Relaxed structures: In0.6875Ga0.3125As/GaAs0.625Sb0.375 on GaAs0.625Sb0.375(001)

Each layer is strained to the substrate's lattice, and an alloy is one quasirandom cell.

A superlattice of the two layers (As41Ga30In18Sb7), relaxed in r2SCAN:
96
Lattice="8.235 0 0 0 8.235 0 0 0 35.7152" pbc="T T T"
In 0.007 4.108 0.644
In 0.006 0.009 0.683
Ga 4.115 0.076 0.704
In 4.114 4.027 0.723
As 2.164 0.024 2.196
As 6.074 0.035 2.179
As 6.2 4.089 2.245
As 2.039 4.102 2.264
In 2.107 6.186 3.809
In 6.134 6.184 3.762
In 2.082 2.056 3.855
In 6.155 2.055 3.852
As 8.216 6.194 5.316
As -0.001 2.047 5.408
As 4.146 6.079 5.443
As 4.121 2.162 5.494
In 8.209 4.154 6.947
In 4.14 8.217 6.936
Ga 4.138 4.143 6.955
In 8.205 8.203 6.953
As 2.162 4.219 8.408
As 6.068 4.121 8.499
As 2.062 8.138 8.477
As 6.165 0.001 8.568
In 2.091 2.07 9.909
Ga 6.129 2.062 9.919
Ga 2.101 6.173 9.902
Ga 6.138 6.174 9.912
As 0.004 6.15 11.221
As 8.131 2.083 11.313
As 4.119 6.258 11.348
As 4.207 1.973 11.442
In 8.217 8.209 12.84
In 4.138 4.143 12.895
In 8.212 4.143 12.886
Ga 4.139 8.208 12.87
As 2.152 8.224 14.323
As 2.056 4.124 14.443
As 6.086 8.2 14.367
As 6.176 4.142 14.49
In 2.092 2.028 15.972
In 6.144 2.024 15.984
In 2.074 6.203 15.998
In 6.162 6.203 16.051
As 0.004 2.04 17.544
As 4.114 2.054 17.628
As 0.015 6.19 17.613
As 4.104 6.178 17.646
Ga 0.005 0.027 18.948
Ga 0.005 4.085 18.939
Ga 4.114 0.001 18.994
Ga 4.114 4.114 19.006
As 2.04 0.016 20.342
As 6.196 0.014 20.333
As 2.036 4.099 20.37
As 6.201 4.101 20.361
Ga 1.978 6.195 21.699
Ga 6.259 6.195 21.695
Ga 2.05 2.037 21.765
Ga 6.186 2.036 21.757
As 4.12 2.012 23.147
As 8.234 2.027 23.149
As 0 6.215 23.146
Sb 4.12 6.201 23.197
Ga 0 4.12 24.448
Ga 0 0.01 24.613
Ga 4.119 3.986 24.564
Ga 4.119 0.11 24.723
As 2.023 0.049 26.073
As 6.213 0.048 26.075
Sb 2.022 4.088 26.072
Sb 6.214 4.088 26.074
Ga 2.056 6.283 27.493
Ga 6.181 6.283 27.493
Ga 1.947 1.971 27.611
Ga 6.29 1.971 27.612
As 0.001 2.023 29.101
Sb 4.118 2.021 29.082
Sb 0 6.199 29.084
Sb 4.118 6.212 29.079
Ga 0 0.095 30.596
Ga 0 4.01 30.563
Ga 4.119 4.111 30.633
Ga 4.119 0.002 30.7
As 2.026 0.026 32.007
As 6.211 0.027 32.01
As 2.044 4.08 31.996
As 6.192 4.08 31.999
Ga 1.966 6.178 33.332
Ga 6.272 6.178 33.336
Ga 2.072 2.042 33.435
Ga 6.165 2.043 33.441
As 4.115 1.97 34.848
As 0.005 2.051 34.773
As 0.003 6.181 34.777
Sb 4.117 6.246 34.82
